Relaxed structures from a DFT study of the ligand transfer F* + AlCl(CH3)2 → CH3* + AlFCl(CH3), which hands CH3 to a top La atom (originally bonded to 9 F) on LaF3(0001)

They can include metastable forms and reference structures, such as a clean host or a free molecule. Learned potentials proposed many of the starting structures, and made any amorphous part.

A slab (1 Al, 2 C, 1 Cl, 81 F, 6 H and 27 La atoms), relaxed in r2SCAN+rVV10 with the first 24 atoms held:
118
Lattice="12.3864 0 0 6.1932 10.727 0 0 0 27.5" pbc="T T F"
F 9.851 0.834 6.003
F 6.738 0.966 6.004
F 1.99 1.778 6.003
F 3.66 4.408 6.004
F 12.938 4.535 6
F 8.18 5.353 6.004
F 9.845 7.982 6
F 6.738 8.114 6.003
F 14.376 8.937 6
F 10.323 3.577 6.57
F 16.513 7.152 6.57
F 10.322 10.725 6.57
F 0 0 7.025
F 6.193 3.575 7.03
F 12.386 7.151 7.018
La 8.314 2.275 7.205
La 4.007 2.389 7.205
La 12.455 2.486 7.204
La 14.505 5.848 7.205
La 10.198 5.968 7.205
La 6.259 6.062 7.205
La 8.312 9.424 7.204
La 16.392 9.543 7.204
La 12.455 9.638 7.205
F 2.064 3.577 8.014
F 8.258 7.153 8.017
F 14.45 10.725 8.014
F 2.275 0.9 8.407
F 5.838 1.153 8.434
F 10.466 1.519 8.415
F 8.474 4.475 8.415
F 12.027 4.723 8.41
F 4.27 5.096 8.411
F 14.666 8.053 8.4
F 5.84 8.309 8.409
F 10.461 8.673 8.405
F 8.112 2.133 9.615
F 12.667 2.366 9.607
F 3.975 2.633 9.607
F 14.283 5.735 9.601
F 6.478 5.954 9.605
F 10.209 6.212 9.604
F 8.107 9.308 9.616
F 12.667 9.497 9.602
F 16.383 9.783 9.611
F 4.132 7.145 10.348
F 4.142 0.011 10.37
F 10.309 3.566 10.381
La 2.108 1.207 10.827
La 12.367 4.719 10.839
La 4.082 4.792 10.829
La 8.29 4.774 10.848
La 6.183 8.29 10.836
La 14.499 8.344 10.818
La 10.286 8.376 10.821
La 6.201 1.159 10.876
La 10.271 1.215 10.851
F 6.178 3.577 10.868
F 6.193 10.723 10.93
F 12.383 7.151 10.952
F 14.439 3.574 11.271
F 8.264 7.156 11.271
F 14.443 10.705 11.296
F 14.654 6.169 12.046
F 12.093 9.606 12.047
F 4.238 2.121 12.073
F 12.083 2.439 12.065
F 8.375 2.592 12.085
F 10.411 5.669 12.059
F 5.888 5.99 12.064
F 16.608 9.243 12.07
F 8.488 9.775 12.078
F 8.072 5.093 13.236
F 6.562 8.338 13.24
F 14.241 8.534 13.246
F 10.147 0.877 13.254
F 1.9 1.515 13.255
F 3.925 4.464 13.256
F 12.695 4.801 13.269
F 10.249 8.063 13.266
F 6.486 1.181 13.364
F 4.143 0.031 13.738
F 10.285 3.543 13.688
F 4.155 7.162 13.673
La 12.302 9.524 14.413
La 4.018 2.326 14.47
La 12.293 2.469 14.466
La 10.279 5.823 14.46
La 14.586 5.999 14.453
La 6.149 6.062 14.476
La 16.477 9.431 14.48
La 8.382 9.554 14.472
La 8.365 2.378 14.572
F 6.151 3.556 14.688
F 6.21 10.717 14.655
F 12.389 7.118 14.775
F 8.285 7.178 15.041
F 14.405 10.657 15.014
F 14.424 3.6 15.057
F 8.698 4.508 15.626
F 4.195 5.39 15.65
F 2.511 0.853 15.67
F 10.417 1.686 15.658
F 11.792 4.469 15.684
F 14.951 7.999 15.669
F 5.692 8.121 15.66
F 10.387 8.953 15.687
F 5.614 0.841 15.828
H 4.464 3.543 17.093
Cl 7.71 2.176 17.525
H 3.303 2.268 17.543
Al 5.7 1.263 17.58
C 4.316 2.649 17.713
H 12.69 9.639 18.199
H 10.945 9.762 18.41
C 11.887 10.301 18.542
H 4.313 3.044 18.735
H 12.041 10.428 19.617

A slab (1 Al, 2 C, 1 Cl, 81 F, 6 H and 27 La atoms), relaxed in r2SCAN+rVV10 with the first 24 atoms held:
118
Lattice="12.3864 0 0 6.1932 10.727 0 0 0 27.5" pbc="T T F"
F 9.851 0.834 6.003
F 6.738 0.966 6.004
F 1.99 1.778 6.003
F 3.66 4.408 6.004
F 12.938 4.535 6
F 8.18 5.353 6.004
F 9.845 7.982 6
F 6.738 8.114 6.003
F 14.376 8.937 6
F 10.323 3.577 6.57
F 16.513 7.152 6.57
F 10.322 10.725 6.57
F 0 0 7.025
F 6.193 3.575 7.03
F 12.386 7.151 7.018
La 8.314 2.275 7.205
La 4.007 2.389 7.205
La 12.455 2.486 7.204
La 14.505 5.848 7.205
La 10.198 5.968 7.205
La 6.259 6.062 7.205
La 8.312 9.424 7.204
La 16.392 9.543 7.204
La 12.455 9.638 7.205
F 14.45 3.577 8.009
F 8.259 7.153 8.013
F 14.45 10.725 8.009
F 2.268 0.897 8.405
F 5.838 1.158 8.435
F 10.472 1.515 8.414
F 8.47 4.472 8.417
F 12.026 4.727 8.411
F 4.274 5.095 8.412
F 14.663 8.051 8.4
F 5.84 8.316 8.409
F 10.466 8.671 8.405
F 8.127 2.119 9.614
F 12.668 2.381 9.608
F 3.957 2.628 9.604
F 14.29 5.73 9.602
F 6.483 5.973 9.604
F 10.201 6.208 9.605
F 8.119 9.3 9.616
F 12.669 9.508 9.603
F 16.368 9.777 9.611
F 4.142 0.014 10.381
F 10.307 3.565 10.394
F 4.135 7.144 10.359
La 2.106 1.212 10.825
F 6.179 3.577 10.801
La 12.369 4.717 10.838
La 4.081 4.787 10.83
La 8.287 4.778 10.849
La 6.188 8.289 10.835
La 14.5 8.346 10.818
La 10.285 8.376 10.82
La 6.206 1.16 10.876
La 10.268 1.21 10.85
F 12.384 7.151 10.928
F 6.192 10.722 10.887
F 14.437 3.577 11.271
F 8.269 7.157 11.268
F 14.44 10.702 11.298
F 14.646 6.179 12.05
F 4.266 2.14 12.072
F 12.081 2.413 12.071
F 8.342 2.608 12.087
F 10.427 5.675 12.062
F 5.893 5.957 12.066
F 16.629 9.252 12.074
F 12.089 9.593 12.05
F 8.471 9.79 12.083
F 10.08 0.872 13.242
F 1.925 1.571 13.241
F 8.091 5.117 13.238
F 6.597 8.289 13.228
F 14.255 8.554 13.249
F 3.904 4.466 13.262
F 12.708 4.779 13.27
F 10.225 8.066 13.269
F 6.493 1.157 13.371
F 4.132 0.035 13.743
F 10.292 3.532 13.691
F 4.164 7.169 13.675
La 12.298 9.529 14.414
La 4.011 2.329 14.47
La 12.314 2.474 14.472
La 10.278 5.817 14.461
La 14.593 6.001 14.454
La 6.159 6.067 14.479
La 16.466 9.444 14.484
La 8.377 9.535 14.477
La 8.369 2.365 14.573
F 6.209 10.716 14.556
F 6.153 3.554 14.661
F 12.391 7.117 14.747
F 14.393 10.651 15.05
F 14.43 3.613 15.087
F 8.293 7.168 15.076
F 10.438 1.641 15.642
F 8.704 4.49 15.623
F 5.717 8.161 15.644
F 2.459 0.857 15.653
F 11.791 4.47 15.688
F 4.212 5.404 15.652
F 14.955 7.993 15.675
F 10.391 8.954 15.692
F 5.598 0.842 15.835
H 4.465 3.588 17.075
Cl 7.699 2.187 17.523
H 3.292 2.322 17.514
Al 5.681 1.291 17.581
C 4.308 2.692 17.689
H 12.642 9.675 18.262
H 10.896 9.82 18.451
C 11.842 10.353 18.581
H 4.302 3.081 18.713
H 11.985 10.507 19.654

A slab (1 C, 80 F, 3 H and 27 La atoms), relaxed in r2SCAN+rVV10 with the first 24 atoms held:
111
Lattice="12.3864 0 0 6.1932 10.727 0 0 0 27.5" pbc="T T F"
F 9.851 0.834 6.003
F 6.738 0.966 6.004
F 1.99 1.778 6.003
F 3.66 4.408 6.004
F 12.938 4.535 6
F 8.18 5.353 6.004
F 9.845 7.982 6
F 6.738 8.114 6.003
F 14.376 8.937 6
F 10.323 3.577 6.57
F 16.513 7.152 6.57
F 10.322 10.725 6.57
F 0 0 7.025
F 6.193 3.575 7.03
F 12.386 7.151 7.018
La 8.314 2.275 7.205
La 4.007 2.389 7.205
La 12.455 2.486 7.204
La 14.505 5.848 7.205
La 10.198 5.968 7.205
La 6.259 6.062 7.205
La 8.312 9.424 7.204
La 16.392 9.543 7.204
La 12.455 9.638 7.205
F 8.258 0.001 8.011
F 2.065 3.575 8.012
F 8.256 7.151 8.013
F 2.274 0.9 8.41
F 5.837 1.154 8.42
F 10.468 1.521 8.413
F 8.472 4.474 8.416
F 12.028 4.73 8.411
F 4.274 5.1 8.413
F 14.66 8.053 8.409
F 5.836 8.307 8.412
F 10.47 8.667 8.409
F 8.111 2.137 9.609
F 12.669 2.376 9.606
F 3.991 2.637 9.604
F 14.298 5.72 9.606
F 6.479 5.951 9.605
F 10.188 6.208 9.609
F 8.11 9.293 9.61
F 12.673 9.525 9.609
F 16.376 9.786 9.607
F 4.132 0.001 10.362
F 10.318 3.573 10.384
F 4.13 7.151 10.368
La 6.19 1.146 10.846
La 2.108 1.209 10.836
La 10.285 1.216 10.84
La 12.38 4.721 10.841
La 4.09 4.795 10.836
La 8.298 4.786 10.842
La 6.188 8.294 10.837
La 10.286 8.372 10.837
La 14.494 8.359 10.837
F 6.19 3.575 10.895
F 12.387 7.153 10.909
F 6.195 10.723 10.9
F 2.065 3.575 11.283
F 8.259 7.152 11.284
F 14.448 10.725 11.298
F 4.233 2.099 12.056
F 12.103 2.425 12.063
F 8.413 2.596 12.069
F 10.427 5.688 12.066
F 5.912 6.004 12.06
F 14.637 6.181 12.061
F 16.619 9.263 12.061
F 12.091 9.599 12.064
F 8.46 9.767 12.071
F 10.169 0.898 13.26
F 6.48 1.21 13.322
F 1.891 1.471 13.26
F 3.983 4.475 13.259
F 12.723 4.778 13.263
F 8.083 5.047 13.265
F 10.175 8.05 13.261
F 6.531 8.358 13.258
F 14.268 8.612 13.257
F 4.142 0.001 13.713
F 10.324 3.574 13.663
F 4.133 7.152 13.663
La 4.094 2.266 14.463
La 8.382 2.405 14.471
La 12.314 2.476 14.468
La 10.281 5.845 14.471
La 14.576 5.978 14.467
La 6.116 6.052 14.466
La 16.475 9.419 14.465
La 8.376 9.551 14.476
La 12.308 9.619 14.47
F 6.194 3.581 14.71
F 12.391 7.144 14.721
F 6.191 10.725 14.708
F 14.453 10.718 15.036
F 2.07 3.576 15.055
F 8.256 7.145 15.056
F 2.531 0.841 15.675
F 10.381 1.783 15.673
F 8.75 4.418 15.679
F 11.841 4.513 15.675
F 4.188 5.37 15.676
F 14.942 7.995 15.673
F 5.655 8.098 15.67
F 10.372 8.905 15.677
C 5.693 0.987 16.316
H 6.633 1.49 16.597
H 5.723 0.044 16.891
H 4.93 1.538 16.898

A molecule (1 Al, 1 C, 1 Cl, 1 F and 3 H atoms), relaxed in r2SCAN+rVV10:
7
pbc="F F F"
F -0.308 -2.206 -0.733
Al -0.66 -0.652 -0.333
Cl -2.657 -0.086 -0.54
C 0.702 0.548 0.296
H 0.594 1.54 -0.147
H 0.626 0.678 1.379
H 1.704 0.177 0.078
